Relaxed point defects in CaAl2O4 (P21/m)

Each is one defect in a periodic cell, named by the atoms that it adds and removes. Nearby atoms may have rearranged, and its site needn't be the most stable one. Unless it was free, the lattice is the bulk crystal's, which may come from another functional.

Ca in place of one O atom (Al32Ca17O63, charge -1, atomic moments summing to 0.5 μB), loosely relaxed in r2SCAN:
112
Lattice="-4.1752 7.5231 -6.9069 -4.1752 -7.5231 -6.9069 -11.1189 0 0.0155" pbc="T T T"
Al -10.451 -0.932 -12.912
Ca -16.046 1.397 -12.232
O -17.358 -0.869 -11.807
O -14.611 -0.903 -11.836
O -11.894 -0.924 -11.699
O -8.979 -0.913 -11.714
Ca -13.223 -2.82 -10.884
Ca -7.651 -2.814 -10.869
Ca -13.206 0.953 -10.831
Ca -7.696 0.956 -10.828
Ca -10.432 -0.957 -9.872
Ca -15.979 -0.863 -9.886
Ca -10.428 2.796 -9.927
Ca -16.001 2.779 -9.608
O -11.772 -2.836 -9.076
O -6.219 -2.827 -9.056
O -14.648 -2.813 -9.042
O -9.068 -2.811 -9.039
O -9.073 0.949 -9.009
O -11.774 0.956 -9.034
O -11.769 4.615 -9.047
O -9.053 4.625 -9.011
O -14.632 0.941 -8.911
O -6.244 0.926 -8.934
O -14.637 4.628 -8.889
O -6.242 4.693 -8.899
Al -13.191 -2.903 -7.85
Al -7.632 -2.838 -7.828
Al -13.197 0.935 -7.791
Al -7.636 0.928 -7.763
Al -13.198 4.622 -7.808
Al -7.632 4.681 -7.751
Al -4.871 -6.619 -7.73
Al -10.447 -2.895 -7.742
Al -4.885 -2.825 -7.735
Al -10.431 0.94 -7.719
Al -10.414 4.627 -7.742
Al -4.898 0.902 -7.62
Al -4.891 4.702 -7.614
O -13.279 -4.751 -7.536
O -10.355 -4.747 -7.548
O -4.878 -4.724 -7.465
O -10.42 -0.931 -7.479
O -13.242 6.482 -7.5
O -10.378 6.476 -7.535
O -7.639 -4.728 -7.44
O -7.645 -0.96 -7.417
O -4.878 -0.957 -7.423
O -13.213 -0.923 -7.439
O -13.216 2.791 -7.372
O -10.411 2.794 -7.436
O -7.63 2.806 -7.369
O -7.643 6.572 -7.388
O -4.865 6.569 -7.398
O -4.888 2.804 -7.332
O -6.266 -2.848 -6.452
O -11.831 -2.727 -6.526
O -11.809 4.636 -6.455
O -14.537 -6.595 -6.397
O -9.109 -6.6 -6.404
O -6.259 -6.597 -6.433
O -14.582 -2.832 -6.435
O -9.066 -2.838 -6.436
O -9.031 0.929 -6.418
O -11.812 0.956 -6.44
O -9.04 4.68 -6.394
O -14.613 0.927 -6.346
O -6.273 0.907 -6.349
O -14.598 4.684 -6.317
O -6.265 4.703 -6.327
Al -14.549 -4.702 -6.201
Al -9.06 -4.715 -6.205
Al -9.031 -0.968 -6.175
Al -11.823 6.442 -6.245
Al -14.558 6.584 -6.151
Al -9.037 6.583 -6.167
Al -6.277 -4.723 -6.059
Al -14.577 -0.962 -6.149
Al -11.84 -0.85 -6.082
Al -14.584 2.8 -6.08
Al -9.019 2.804 -6.131
Al -6.285 -0.985 -6.026
Al -11.834 2.794 -6.018
Al -6.279 2.805 -5.979
O -4.826 -4.718 -4.865
Al -11.82 -3.386 -4.916
O -10.377 -0.868 -4.896
O -7.706 -4.722 -4.84
O -13.318 -4.585 -4.767
O -10.347 -4.612 -4.805
O -7.709 -1.004 -4.821
O -4.828 -1 -4.834
O -13.265 -0.871 -4.846
O -13.236 2.803 -4.777
O -10.392 2.807 -4.832
O -7.714 2.812 -4.786
O -4.819 2.801 -4.775
Ca -9.072 0.905 -4.008
Ca -3.468 0.901 -3.956
Ca -9.06 -2.818 -3.928
Ca -3.466 -2.806 -3.915
Ca -11.805 -1.104 -2.997
Ca -6.251 -0.989 -3.006
Ca -11.799 2.789 -2.956
Ca -6.252 2.782 -2.98
O -7.58 0.882 -2.292
O -10.468 0.874 -2.129
O -4.893 0.862 -2.124
O -2.041 0.907 -2.13
Al -8.962 0.927 -1.01
Al -6.334 0.905 -0.867
Al -3.46 0.918 -0.921

Ca in place of one O atom (Al32Ca17O63, charge -3, atomic moments summing to 0.4 μB), relaxed in r2SCAN:
112
Lattice="-4.1752 7.5231 -6.9069 -4.1752 -7.5231 -6.9069 -11.1189 0 0.0155" pbc="T T T"
Al -10.455 -0.913 -12.948
Ca -16.097 0.938 -12.297
O -14.577 -0.874 -11.8
O -17.437 -0.881 -11.73
O -11.905 -0.918 -11.741
O -8.997 -0.908 -11.749
Ca -13.262 -2.794 -10.867
Ca -13.224 0.941 -10.855
Ca -7.609 -2.788 -10.837
Ca -7.728 0.94 -10.842
Ca -10.444 -0.95 -9.914
Ca -10.445 2.83 -9.915
Ca -15.98 -0.857 -9.643
Ca -15.98 2.735 -9.643
O -11.772 -2.784 -9.091
O -11.772 4.662 -9.09
O -9.04 -2.741 -9.037
O -11.779 0.939 -9.042
O -9.072 0.939 -9.014
O -9.041 4.619 -9.036
O -6.234 -2.796 -8.927
O -14.638 -2.738 -8.918
O -14.636 0.938 -8.873
O -6.244 0.94 -8.898
O -14.638 4.617 -8.918
O -6.234 4.68 -8.927
Al -13.181 -2.885 -7.838
Al -10.432 -2.864 -7.776
Al -7.635 -2.826 -7.778
Al -13.194 0.939 -7.787
Al -7.643 0.939 -7.752
Al -10.432 4.742 -7.775
Al -7.636 4.705 -7.779
Al -13.181 4.764 -7.838
Al -10.428 0.939 -7.737
O -13.321 -4.697 -7.602
O -10.294 -4.677 -7.641
Al -4.883 -2.836 -7.641
Al -4.901 0.939 -7.568
Al -4.883 4.716 -7.641
O -13.32 6.576 -7.599
O -10.295 6.557 -7.639
O -10.413 -0.927 -7.482
O -10.413 2.805 -7.483
O -7.627 -4.701 -7.422
O -4.882 -4.702 -7.437
O -13.22 -0.918 -7.405
O -7.633 -0.945 -7.388
O -13.22 2.797 -7.405
O -7.633 2.823 -7.389
O -7.628 6.58 -7.421
O -4.882 6.581 -7.434
O -4.885 -0.942 -7.343
O -4.885 2.821 -7.344
O -11.816 -2.733 -6.545
O -11.806 0.94 -6.46
O -11.817 4.611 -6.545
O -14.559 -6.583 -6.4
O -9.077 -6.584 -6.442
O -6.255 -6.583 -6.449
O -9.072 -2.829 -6.421
O -6.265 -2.837 -6.363
O -9.029 0.94 -6.438
O -9.072 4.707 -6.421
O -6.265 4.715 -6.363
O -14.571 -2.832 -6.342
O -14.617 0.939 -6.331
O -6.282 0.939 -6.322
O -14.572 4.71 -6.342
Al -14.519 -4.735 -6.223
Al -9.086 -4.737 -6.242
Al -9.032 -0.957 -6.168
Al -9.032 2.835 -6.168
Al -14.52 6.614 -6.22
Al -9.086 6.616 -6.242
Al -14.571 -0.949 -6.101
Al -11.837 -0.874 -6.071
Al -14.571 2.828 -6.102
Al -11.837 2.753 -6.07
Al -6.279 -4.731 -6.041
Al -6.287 -0.97 -5.987
Al -6.286 2.849 -5.988
Al -11.823 -3.583 -5.02
Al -11.82 5.459 -5.018
O -10.401 -4.77 -4.894
O -10.381 -0.869 -4.901
O -10.381 2.749 -4.902
O -13.263 -4.765 -4.824
O -7.729 -4.726 -4.835
O -4.82 -4.735 -4.843
O -7.727 -0.994 -4.822
O -4.817 -0.973 -4.802
O -13.246 -0.858 -4.825
O -13.248 2.737 -4.824
O -7.726 2.872 -4.822
O -4.816 2.853 -4.802
Ca -9.086 -2.853 -3.96
Ca -9.103 0.938 -4.034
Ca -3.436 -2.855 -3.931
Ca -3.442 0.938 -3.95
Ca -11.788 -1.116 -3.019
Ca -6.25 -0.933 -3.014
Ca -6.251 2.81 -3.015
Ca -11.786 2.993 -3.018
O -7.55 0.938 -2.443
O -10.472 0.938 -2.168
O -4.866 0.939 -2.162
O -2.042 0.939 -2.138
Al -8.904 0.939 -1.075
Al -6.372 0.94 -0.918
Al -3.462 0.939 -0.936
Al -0.684 0.939 -0.872

Ca in place of one Al atom (Al31Ca17O64, charge -1), relaxed in r2SCAN:
112
Lattice="-4.1752 7.5231 -6.9069 -4.1752 -7.5231 -6.9069 -11.1189 0 0.0155" pbc="T T T"
Al -16.017 -0.936 -12.921
Al -10.443 -0.931 -12.914
O -17.432 -0.959 -11.706
O -14.569 -0.92 -11.717
O -11.875 -0.925 -11.697
O -8.991 -0.94 -11.733
Ca -13.218 -2.824 -10.851
Ca -7.656 0.941 -10.938
Ca -7.661 -2.811 -10.847
Ca -13.222 0.94 -10.823
Ca -15.954 -0.946 -9.87
Ca -10.462 -0.946 -9.875
Ca -15.954 2.826 -9.871
Ca -10.462 2.825 -9.875
O -9.363 0.939 -9.255
O -5.935 0.94 -9.278
O -14.634 -2.828 -8.984
O -11.776 -2.829 -9.009
O -9.078 -2.844 -8.978
O -6.214 -2.843 -9.009
O -14.566 0.939 -8.954
O -11.852 0.94 -8.985
O -14.634 4.707 -8.984
O -11.776 4.709 -9.009
O -9.078 4.723 -8.978
O -6.214 4.723 -9.009
Ca -7.637 0.94 -7.991
Al -7.627 -2.866 -7.762
Al -13.189 -2.823 -7.783
Al -13.192 0.94 -7.754
Al -13.189 4.703 -7.783
Al -7.627 4.747 -7.762
Al -10.45 -6.583 -7.678
Al -4.883 -6.583 -7.69
Al -10.442 -2.827 -7.668
Al -4.887 -2.824 -7.677
Al -10.494 0.94 -7.699
Al -4.838 0.94 -7.705
Al -10.442 4.707 -7.668
Al -4.887 4.704 -7.677
O -13.204 -4.706 -7.404
O -10.435 -4.714 -7.417
O -7.647 -4.717 -7.391
O -4.86 -4.713 -7.434
O -13.202 -0.956 -7.372
O -10.433 -0.95 -7.414
O -4.861 -0.951 -7.424
O -13.201 2.836 -7.372
O -10.433 2.831 -7.414
O -4.86 2.831 -7.424
O -13.204 6.586 -7.404
O -10.435 6.594 -7.417
O -7.646 6.597 -7.39
O -4.86 6.593 -7.434
O -7.64 -1.101 -7.311
O -7.64 2.981 -7.311
O -14.594 -6.583 -6.392
O -11.831 -6.583 -6.405
O -9.044 -6.583 -6.39
O -6.257 -6.583 -6.41
O -9.075 -2.859 -6.353
O -6.229 -2.865 -6.378
O -14.594 -2.827 -6.385
O -11.826 -2.833 -6.402
O -14.572 0.94 -6.365
O -11.843 0.94 -6.386
O -14.593 4.708 -6.385
O -11.826 4.713 -6.402
O -9.075 4.74 -6.353
O -6.228 4.745 -6.377
O -9.17 0.94 -6.321
O -6.119 0.94 -6.327
Al -14.58 -4.692 -6.132
Al -9.033 -4.715 -6.116
Al -14.583 -0.949 -6.111
Al -9.029 -0.939 -6.116
Al -14.583 2.83 -6.111
Al -9.029 2.819 -6.116
Al -14.58 6.572 -6.132
Al -9.033 6.595 -6.116
Al -11.841 -4.707 -6.014
Al -6.268 -4.712 -6.007
Al -11.839 -0.948 -6.002
Al -6.277 -0.932 -6.007
Al -11.839 2.829 -6.002
Al -6.277 2.813 -6.007
O -13.257 -4.684 -4.799
O -10.394 -4.722 -4.81
O -7.7 -4.717 -4.79
O -4.816 -4.702 -4.826
O -13.255 -0.951 -4.77
O -10.404 -0.975 -4.794
O -4.817 -0.973 -4.8
O -7.701 -0.933 -4.758
O -13.255 2.832 -4.77
O -7.701 2.815 -4.757
O -10.404 2.856 -4.793
O -4.817 2.855 -4.8
Ca -3.491 0.941 -3.959
Ca -9.043 -2.818 -3.944
Ca -3.486 -2.831 -3.94
Ca -9.052 0.94 -3.949
Ca -11.815 -0.946 -2.942
Ca -6.253 -0.943 -2.949
Ca -11.815 2.826 -2.942
Ca -6.253 2.822 -2.949
O -10.465 0.94 -2.086
O -7.599 0.94 -2.108
O -4.904 0.939 -2.087
O -2.045 0.94 -2.115
Al -9.015 0.94 -0.886
Al -3.457 0.94 -0.884

Ca in place of one Al atom (Al31Ca17O64, charge -2, atomic moments summing to 0.4 μB), relaxed in r2SCAN:
112
Lattice="-4.1752 7.5231 -6.9069 -4.1752 -7.5231 -6.9069 -11.1189 0 0.0155" pbc="T T T"
Al -16.01 -0.934 -12.938
Al -10.453 -0.936 -12.934
O -17.416 -0.951 -11.773
O -9.009 -0.935 -11.807
O -14.573 -0.926 -11.723
O -11.868 -0.931 -11.704
Ca -7.656 0.87 -10.911
Ca -13.218 -2.807 -10.845
Ca -7.661 -2.695 -10.803
Ca -13.222 0.91 -10.804
Ca -16.055 -0.939 -9.867
Ca -10.356 -0.938 -9.876
Ca -15.951 2.843 -9.875
Ca -10.465 2.842 -9.879
O -5.883 1.018 -9.257
O -9.417 1.02 -9.231
O -6.2 -2.896 -8.98
O -14.633 -2.829 -8.976
O -11.777 -2.831 -9.002
O -11.867 0.94 -8.971
O -14.632 4.704 -8.993
O -11.775 4.708 -9.012
O -9.081 4.723 -8.982
O -6.215 4.721 -9.02
O -9.092 -2.9 -8.947
O -14.554 0.938 -8.941
Ca -7.638 0.85 -8.057
Al -7.626 -2.874 -7.759
Al -13.19 -2.822 -7.78
Al -13.189 4.704 -7.787
Al -7.628 4.727 -7.769
Al -10.449 -6.578 -7.682
Al -4.883 -6.58 -7.699
Al -10.445 -2.833 -7.66
Al -4.881 -2.832 -7.665
Al -13.195 0.943 -7.744
Al -10.5 0.954 -7.703
Al -4.831 0.958 -7.706
Al -10.441 4.704 -7.668
Al -4.888 4.703 -7.684
O -4.862 6.594 -7.475
O -13.205 -4.706 -7.401
O -10.44 -4.72 -7.405
O -7.649 -4.723 -7.377
O -4.853 -4.721 -7.423
O -13.202 -0.957 -7.359
O -10.428 -0.952 -7.409
O -4.866 -0.953 -7.415
O -13.203 2.842 -7.362
O -10.444 2.84 -7.4
O -4.85 2.842 -7.411
O -13.201 6.59 -7.447
O -10.432 6.594 -7.425
O -7.651 6.594 -7.404
O -7.64 -1.131 -7.251
O -7.642 2.95 -7.338
O -14.59 -6.589 -6.411
O -11.83 -6.586 -6.418
O -9.045 -6.59 -6.392
O -6.261 -6.588 -6.423
O -6.22 -2.875 -6.357
O -14.591 -2.831 -6.374
O -11.827 -2.834 -6.394
O -14.573 0.947 -6.353
O -11.842 0.942 -6.376
O -14.592 4.721 -6.399
O -11.824 4.721 -6.41
O -9.068 4.736 -6.362
O -6.24 4.74 -6.399
O -9.088 -2.869 -6.33
O -9.166 0.935 -6.325
O -6.125 0.934 -6.336
Al -14.578 6.579 -6.165
Al -14.579 -4.711 -6.113
Al -9.035 -4.723 -6.106
Al -14.587 -0.946 -6.106
Al -9.034 -0.941 -6.1
Al -9.02 2.807 -6.13
Al -14.583 2.857 -6.087
Al -9.031 6.592 -6.116
Al -11.841 -4.712 -6.012
Al -6.267 -4.719 -6.001
Al -11.84 -0.947 -6.003
Al -6.277 -0.933 -5.993
Al -11.837 2.836 -5.997
Al -6.281 2.796 -6.026
O -13.248 -4.679 -4.801
O -10.393 -4.736 -4.807
O -7.704 -4.73 -4.785
O -4.82 -4.704 -4.823
O -10.408 -0.972 -4.787
O -4.816 -0.97 -4.79
O -13.257 -0.949 -4.765
O -13.247 2.84 -4.766
O -7.7 2.815 -4.768
O -10.397 2.86 -4.793
O -4.826 2.857 -4.801
O -7.705 -0.929 -4.728
Ca -9.05 0.953 -3.952
Ca -3.491 0.961 -3.96
Ca -9.041 -2.825 -3.942
Ca -3.486 -2.846 -3.942
Ca -6.244 2.838 -2.955
Ca -11.819 -0.943 -2.945
Ca -6.251 -0.94 -2.943
Ca -11.82 2.841 -2.94
O -4.903 0.945 -2.088
O -2.048 0.948 -2.121
O -10.466 0.952 -2.1
O -7.595 0.951 -2.115
Al -9.016 0.945 -0.896
Al -3.458 0.942 -0.885

Al in place of one O atom (Al33Ca16O63, charge +1), loosely relaxed in r2SCAN:
112
Lattice="-4.1752 7.5231 -6.9069 -4.1752 -7.5231 -6.9069 -11.1189 0 0.0155" pbc="T T T"
Al -10.453 -0.936 -12.937
Al -15.963 0.729 -11.859
O -17.318 -0.891 -11.828
O -14.669 -0.908 -11.843
O -11.904 -0.928 -11.71
O -8.964 -0.924 -11.741
Ca -13.208 -2.83 -10.869
Ca -7.664 -2.826 -10.87
Ca -13.202 0.977 -10.802
Ca -7.653 0.974 -10.814
Ca -10.422 -0.921 -9.886
Ca -10.421 2.785 -9.899
Ca -15.99 2.752 -9.839
Ca -15.988 -0.923 -9.743
O -11.768 4.642 -9.054
O -14.638 -2.814 -9.007
O -11.775 -2.797 -9.038
O -9.077 -2.812 -9.018
O -6.218 -2.816 -9.028
O -11.767 0.934 -9.015
O -9.069 0.937 -8.997
O -14.651 4.669 -9.013
O -9.063 4.667 -9.016
O -6.217 4.703 -9.017
O -14.62 0.927 -8.904
O -6.242 0.938 -8.935
Al -13.217 4.601 -7.867
Al -13.201 -2.77 -7.824
Al -7.629 -2.812 -7.801
Al -13.19 0.927 -7.773
Al -7.631 0.94 -7.757
Al -10.409 4.617 -7.751
Al -7.62 4.693 -7.801
Al -10.461 -6.58 -7.684
Al -4.898 -6.58 -7.71
Al -10.429 -2.778 -7.721
Al -4.892 -2.826 -7.68
Al -10.43 0.933 -7.694
Al -4.891 4.691 -7.695
Al -4.891 0.947 -7.636
O -10.437 6.542 -7.484
O -13.204 6.554 -7.484
O -13.167 -4.707 -7.39
O -10.464 -4.695 -7.413
O -7.655 -4.711 -7.416
O -4.862 -4.708 -7.438
O -13.213 -0.923 -7.395
O -10.414 -0.923 -7.438
O -7.636 -0.94 -7.389
O -4.878 -0.943 -7.392
O -13.218 2.782 -7.4
O -10.408 2.785 -7.437
O -7.639 2.827 -7.378
O -4.874 2.824 -7.394
O -7.654 6.59 -7.416
O -4.864 6.587 -7.441
O -11.82 -2.738 -6.456
O -11.821 4.586 -6.49
O -14.555 -6.582 -6.407
O -9.094 -6.583 -6.384
O -6.267 -6.587 -6.425
O -14.595 -2.817 -6.413
O -9.036 -2.812 -6.427
O -6.267 -2.837 -6.413
O -11.813 0.933 -6.405
O -9.034 0.938 -6.384
O -6.264 0.943 -6.351
O -14.577 4.706 -6.402
O -9.058 4.704 -6.404
O -6.262 4.72 -6.405
O -14.608 0.938 -6.329
Al -11.84 6.305 -6.256
Al -14.581 6.585 -6.171
Al -9.023 6.584 -6.167
Al -14.584 -4.685 -6.137
Al -9.022 -4.684 -6.147
Al -14.585 -0.939 -6.109
Al -9.02 -0.939 -6.136
Al -14.585 2.815 -6.11
Al -9.02 2.816 -6.128
Al -6.281 -4.709 -6.03
Al -11.835 -4.467 -6.031
Al -11.836 -0.909 -6.013
Al -6.278 -0.945 -6.005
Al -11.836 2.767 -6.017
Al -6.277 2.829 -6
O -10.375 -4.562 -4.856
O -7.7 -4.718 -4.808
O -4.823 -4.723 -4.838
O -13.265 -4.57 -4.825
O -4.828 -0.963 -4.801
O -13.249 -0.944 -4.786
O -10.388 -0.937 -4.824
O -7.701 -0.948 -4.784
O -13.247 2.83 -4.79
O -10.392 2.821 -4.823
O -7.703 2.836 -4.775
O -4.824 2.851 -4.797
Ca -9.039 -2.806 -3.971
Ca -3.478 -2.81 -3.955
Ca -9.045 0.935 -3.964
Ca -3.493 0.937 -3.951
Ca -11.817 -0.961 -2.96
Ca -6.25 -0.959 -2.971
Ca -11.819 2.83 -2.96
Ca -6.251 2.83 -2.955
O -10.479 0.95 -2.107
O -7.615 0.945 -2.066
O -4.926 0.943 -2.086
O -2.047 0.941 -2.13
Al -3.46 0.944 -0.91
Al -9.055 0.95 -0.93

Al in place of one O atom (Al33Ca16O63, charge +3), relaxed in r2SCAN:
112
Lattice="-4.1752 7.5231 -6.9069 -4.1752 -7.5231 -6.9069 -11.1189 0 0.0155" pbc="T T T"
O -9.089 -0.934 -11.758
O -17.404 -1.078 -11.675
O -14.566 -0.958 -11.688
O -11.886 -0.984 -11.686
Al -9.282 0.94 -11.655
Ca -6.699 0.94 -10.957
Ca -13.22 -2.878 -10.849
Ca -7.649 -2.849 -10.811
Ca -13.201 0.94 -10.827
Ca -15.855 -1.051 -9.775
Ca -10.521 -1.028 -9.818
Ca -15.854 2.931 -9.775
Ca -10.521 2.908 -9.818
O -14.637 -2.857 -8.957
O -11.791 -2.857 -8.996
O -9.098 -2.829 -8.985
O -6.209 -2.832 -8.992
O -14.618 0.939 -8.97
O -11.754 0.941 -8.958
O -14.637 4.737 -8.956
O -11.791 4.737 -8.996
O -9.098 4.708 -8.985
O -6.209 4.712 -8.992
O -6.144 0.94 -8.913
Al -13.193 -2.819 -7.772
Al -7.651 -2.79 -7.807
Al -13.193 4.699 -7.772
Al -7.651 4.67 -7.808
Al -4.909 -6.583 -7.662
Al -10.451 -2.833 -7.665
Al -4.893 -2.819 -7.657
Al -13.215 0.94 -7.746
Al -7.491 0.94 -7.677
Al -10.451 4.713 -7.665
Al -4.893 4.7 -7.657
Al -10.458 -6.583 -7.632
Al -10.586 0.94 -7.552
Al -4.828 0.94 -7.635
O -10.448 -4.711 -7.379
O -7.659 -4.714 -7.381
O -4.894 -4.713 -7.38
O -13.209 -0.944 -7.365
O -10.431 -0.918 -7.435
O -7.646 -0.909 -7.43
O -4.856 -0.942 -7.39
O -13.209 2.824 -7.366
O -10.431 2.798 -7.435
O -7.645 2.789 -7.429
O -4.856 2.823 -7.39
O -10.448 6.592 -7.379
O -7.659 6.595 -7.381
O -4.894 6.594 -7.38
O -13.229 -4.74 -7.347
O -13.229 6.62 -7.348
O -9.04 0.94 -6.523
O -9.042 -6.583 -6.357
O -14.615 -2.82 -6.359
O -11.822 -2.81 -6.401
O -9.043 -2.807 -6.397
O -6.29 -2.781 -6.406
O -14.615 4.701 -6.358
O -11.822 4.69 -6.402
O -9.043 4.687 -6.396
O -6.29 4.661 -6.406
O -11.876 -6.583 -6.313
O -14.588 0.94 -6.341
O -11.877 0.94 -6.322
O -6.223 0.941 -6.34
O -6.221 -6.583 -6.22
O -14.758 -6.583 -6.098
Al -9.047 -4.69 -6.099
Al -14.583 -4.641 -6.105
Al -6.362 -4.569 -6.054
Al -14.583 -0.945 -6.08
Al -9.027 -0.939 -6.148
Al -14.583 2.826 -6.081
Al -9.027 2.82 -6.148
Al -6.363 6.45 -6.055
Al -14.582 6.522 -6.105
Al -9.046 6.571 -6.099
Al -11.825 -4.653 -5.992
Al -11.863 -0.958 -5.964
Al -6.261 -0.932 -5.977
Al -11.864 2.839 -5.965
Al -6.261 2.813 -5.977
Al -11.824 6.533 -5.992
O -4.913 -4.707 -4.851
O -10.391 -4.684 -4.781
O -7.711 -4.659 -4.779
O -13.229 -4.564 -4.767
O -4.828 -0.951 -4.784
O -10.386 -0.91 -4.816
O -7.709 -0.908 -4.804
O -10.387 2.792 -4.817
O -7.709 2.789 -4.805
O -4.828 2.833 -4.784
O -13.261 -0.954 -4.741
O -13.261 2.835 -4.741
Ca -9.045 -2.765 -3.942
Ca -3.473 -2.791 -3.903
Ca -9.048 0.941 -3.933
Ca -3.491 0.94 -3.924
Ca -11.819 -0.934 -2.916
Ca -6.256 -0.92 -2.937
Ca -11.819 2.815 -2.916
Ca -6.257 2.801 -2.938
O -7.596 0.941 -2.076
O -4.932 0.941 -2.063
O -10.466 0.94 -1.972
O -2.067 0.941 -2.021
Al -8.969 0.941 -0.89
Al -3.524 0.94 -0.883

Al in place of one O atom (Al33Ca16O63, charge +5), loosely relaxed in r2SCAN:
112
Lattice="-4.1752 7.5231 -6.9069 -4.1752 -7.5231 -6.9069 -11.1189 0 0.0155" pbc="T T T"
O -7.815 0.94 -12.921
O -14.597 -0.972 -11.662
O -17.406 -1.148 -11.644
O -11.921 -0.981 -11.646
O -9.083 -0.844 -11.621
Al -9.415 0.941 -11.485
Ca -17.5 0.942 -11.111
Ca -13.267 -2.927 -10.853
Ca -13.316 0.94 -10.898
Ca -7.615 -2.906 -10.781
Ca -10.501 -1.315 -9.886
Ca -10.5 3.195 -9.885
Ca -15.886 -1.134 -9.74
O -10.07 0.941 -9.67
Ca -15.888 3.013 -9.741
O -11.825 -2.938 -8.994
O -9.096 -2.913 -8.977
O -6.217 -2.892 -8.959
O -14.598 0.94 -8.965
O -6.19 0.939 -8.954
O -11.826 4.818 -8.995
O -9.095 4.793 -8.976
O -6.216 4.773 -8.959
O -14.667 -2.917 -8.939
O -14.667 4.796 -8.94
Al -13.224 -2.862 -7.773
Al -7.659 -2.824 -7.787
Al -10.386 0.94 -7.788
Al -13.225 4.743 -7.773
Al -7.659 4.705 -7.787
Al -10.463 -2.869 -7.663
Al -10.463 4.749 -7.664
Al -10.49 -6.583 -7.592
Al -4.927 -6.583 -7.596
Al -4.912 -2.863 -7.622
Al -13.401 0.94 -7.594
Al -7.45 0.94 -7.647
Al -4.883 0.94 -7.645
Al -4.912 4.743 -7.622
O -10.44 -0.932 -7.547
O -10.44 2.813 -7.546
O -4.879 -0.953 -7.387
O -13.254 -0.937 -7.422
O -7.643 -0.925 -7.45
O -13.254 2.817 -7.422
O -7.643 2.805 -7.45
O -4.879 2.834 -7.387
O -13.254 -4.752 -7.301
O -10.473 -4.721 -7.345
O -7.677 -4.732 -7.339
O -4.916 -4.738 -7.287
O -13.254 6.633 -7.301
O -10.473 6.601 -7.346
O -7.677 6.613 -7.339
O -4.916 6.619 -7.287
O -11.832 0.94 -6.679
O -9.015 0.94 -6.615
O -11.841 -2.786 -6.421
O -9.067 -2.801 -6.392
O -6.301 -2.805 -6.359
O -11.841 4.667 -6.421
O -9.067 4.682 -6.392
O -6.301 4.686 -6.359
O -9.076 -6.583 -6.326
O -14.638 -2.83 -6.33
O -14.656 0.94 -6.312
O -6.223 0.94 -6.332
O -14.637 4.711 -6.33
O -11.904 -6.583 -6.241
Al -9.039 -0.932 -6.186
Al -9.039 2.812 -6.187
O -6.249 -6.583 -6.101
Al -9.068 -4.68 -6.079
Al -14.619 -0.972 -6.07
Al -11.858 -0.939 -6.056
Al -11.858 2.82 -6.056
Al -14.619 2.853 -6.07
Al -9.068 6.561 -6.079
Al -14.598 -4.662 -6.037
Al -11.84 -4.61 -5.983
Al -6.386 -4.603 -6.018
Al -6.276 -0.951 -5.963
Al -6.276 2.832 -5.963
Al -14.597 6.543 -6.038
Al -11.84 6.491 -5.984
Al -6.385 6.484 -6.018
O -10.414 -0.841 -4.893
O -10.414 2.723 -4.894
O -10.422 -4.67 -4.755
O -4.841 -0.958 -4.771
O -13.244 -0.888 -4.801
O -7.736 -0.89 -4.819
O -13.244 2.769 -4.801
O -7.736 2.771 -4.819
O -4.841 2.839 -4.771
O -4.908 -4.796 -4.715
O -7.746 -4.661 -4.739
O -13.231 -4.493 -4.737
Ca -9.091 -2.715 -3.947
Ca -3.44 -2.736 -3.874
Ca -9.059 0.941 -3.932
Ca -3.514 0.941 -3.905
Ca -11.831 -0.886 -2.921
Ca -6.282 -0.868 -2.929
Ca -6.281 2.748 -2.928
Ca -11.831 2.767 -2.921
O -7.624 0.94 -2.037
O -4.964 0.94 -2.039
O -2.086 0.94 -1.964
O -10.495 0.94 -1.93
Al -8.995 0.94 -0.864
Al -3.566 0.94 -0.87
